Relaxed crystal structures

Sr3CoRuO6 (C2/c), relaxed in r2SCAN+U:
{"group": "C2/c", "cell": {"a": 9.116, "b": 9.638, "c": 6.794, "beta": 92.68}, "sites": [["Sr", "4e", 0, 0.1148, 0.25], ["Sr", "8f", 0.1832, 0.4323, 0.3897], ["Co", "4e", 0, 0.7637, 0.25], ["Ru", "4c", 0.25, 0.25, 0], ["O", "8f", 0.0695, 0.3484, 0.0544], ["O", "8f", 0.1224, 0.0868, 0.9082], ["O", "8f", 0.2145, 0.3141, 0.7142]]}

Sr2CoRuO6 (C2/m), relaxed in r2SCAN+U:
{"group": "C2/m", "cell": {"a": 7.563, "b": 8.01, "c": 5.456, "beta": 133.59}, "sites": [["Sr", "4g", 0, 0.2493, 0], ["Co", "2c", 0, 0, 0.5], ["Ru", "2d", 0, 0.5, 0.5], ["O", "4h", 0, 0.2575, 0.5], ["O", "4i", 0.2135, 0, 0.4366], ["O", "4i", 0.2884, 0, 0.0131]]}

Co2RuO4 (Imma), relaxed in r2SCAN+U:
{"group": "Imma", "cell": {"a": 5.802, "b": 5.988, "c": 8.758}, "sites": [["Co", "4e", 0, 0.25, 0.385], ["Co", "4a", 0, 0, 0], ["Ru", "4d", 0.25, 0.25, 0.75], ["O", "8h", 0, 0.9887, 0.2457], ["O", "8i", 0.2378, 0.25, 0.975]]}

Co2RuO4 (Imm2), relaxed in r2SCAN:
{"group": "Imm2", "cell": {"a": 5.584, "b": 5.836, "c": 8.631}, "sites": [["Co", "2a", 0, 0, 0], ["Co", "2b", 0, 0.5, 0.2553], ["Co", "4d", 0, 0.2449, 0.6194], ["Ru", "4c", 0.2721, 0, 0.3728], ["O", "4c", 0.2306, 0, 0.6122], ["O", "4c", 0.2784, 0, 0.1318], ["O", "4d", 0, 0.2338, 0.3971], ["O", "4d", 0, 0.2397, 0.8416]]}

Sr3Co2RuO9 (C2), relaxed in r2SCAN+U:
{"group": "C2", "cell": {"a": 9.707, "b": 5.449, "c": 13.567, "beta": 92.49}, "sites": [["Sr", "2a", 0, 0, 0], ["Sr", "2b", 0, 0.0043, 0.5], ["Sr", "4c", 0.1631, 0.5038, 0.1642], ["Sr", "4c", 0.1681, 0.5057, 0.6621], ["Co", "4c", 0.1643, 0.5067, 0.4233], ["Co", "4c", 0.1665, 0.4996, 0.9243], ["Ru", "4c", 0.0028, 0.0082, 0.7507], ["O", "2a", 0, 0.4897, 0], ["O", "2b", 0, 0.4914, 0.5], ["O", "4c", 0.0706, 0.7298, 0.3169], ["O", "4c", 0.0809, 0.2967, 0.8175], ["O", "4c", 0.0944, 0.2251, 0.3412], ["O", "4c", 0.0956, 0.8041, 0.8436], ["O", "4c", 0.1543, 0.0172, 0.1687], ["O", "4c", 0.1588, 0.0021, 0.6686], ["O", "4c", 0.2381, 0.7727, 0.4871], ["O", "4c", 0.2405, 0.203, 0.9894]]}

Sr4Co3RuO12 (P2/m), relaxed in r2SCAN+U:
{"group": "P2/m", "cell": {"a": 5.428, "b": 7.999, "c": 5.43, "beta": 90.05}, "sites": [["Sr", "2i", 0, 0.2376, 0], ["Sr", "2l", 0.5, 0.2377, 0.5], ["Co", "1c", 0, 0, 0.5], ["Co", "1d", 0.5, 0, 0], ["Co", "1e", 0.5, 0.5, 0], ["Ru", "1f", 0, 0.5, 0.5], ["O", "2j", 0.5, 0.2661, 0], ["O", "2k", 0, 0.2559, 0.5], ["O", "2m", 0.2445, 0, 0.7318], ["O", "2m", 0.259, 0, 0.2276], ["O", "2n", 0.1841, 0.5, 0.7953], ["O", "2n", 0.296, 0.5, 0.3165]]}

Sr4Co3RuO12 (I41/a), relaxed in r2SCAN+U:
{"group": "I4_1/a", "origin": 1, "cell": {"a": 7.726, "c": 15.853}, "sites": [["Sr", "16f", 0.2492, 0.2477, 0.1245], ["Co", "4a", 0, 0, 0], ["Ru", "4b", 0, 0, 0.5], ["Co", "8e", 0, 0, 0.2495], ["O", "8e", 0, 0, 0.1128], ["O", "8e", 0, 0, 0.3777], ["O", "16f", 0.2666, 0.0297, 0.9974], ["O", "16f", 0.2447, 0.0385, 0.5012]]}

SrCo6O11 (P63/mmc), relaxed in r2SCAN+U:
{"group": "P6_3/mmc", "cell": {"a": 5.593, "c": 12.728}, "sites": [["Sr", "2c", "1/3", "2/3", 0.25], ["Co", "6g", 0.5, 0, 0], ["Co", "4e", 0, 0, 0.1498], ["Co", "2d", "1/3", "2/3", 0.75], ["O", "12k", 0.176, 0.352, 0.0781], ["O", "6h", 0.1426, 0.2852, 0.75], ["O", "4f", "1/3", "2/3", 0.5781]]}

Sr4Co3RuO12 (Pnnm), relaxed in r2SCAN+U:
{"group": "Pnnm", "cell": {"a": 7.71, "b": 7.741, "c": 7.933}, "sites": [["Sr", "8h", 0.2497, 0.2513, 0.2497], ["Co", "2a", 0, 0, 0], ["Co", "2b", 0, 0, 0.5], ["Co", "2c", 0, 0.5, 0], ["Ru", "2d", 0, 0.5, 0.5], ["O", "4e", 0, 0, 0.272], ["O", "4f", 0, 0.5, 0.2558], ["O", "4g", 0.0306, 0.7694, 0], ["O", "4g", 0.2345, 0.4726, 0], ["O", "4g", 0.2546, 0.0405, 0], ["O", "4g", 0.4596, 0.7574, 0]]}

SrCo3O6 (C2), relaxed in r2SCAN+U:
{"group": "C2", "cell": {"a": 4.869, "b": 8.446, "c": 6.027, "beta": 106.07}, "sites": [["Sr", "2b", 0, 0, 0.5], ["Co", "2a", 0, 0.1731, 0], ["Co", "2a", 0, 0.5056, 0], ["Co", "2a", 0, 0.838, 0], ["O", "4c", 0.2219, 0.0075, 0.169], ["O", "4c", 0.2228, 0.3372, 0.1693], ["O", "4c", 0.229, 0.6719, 0.1701]]}
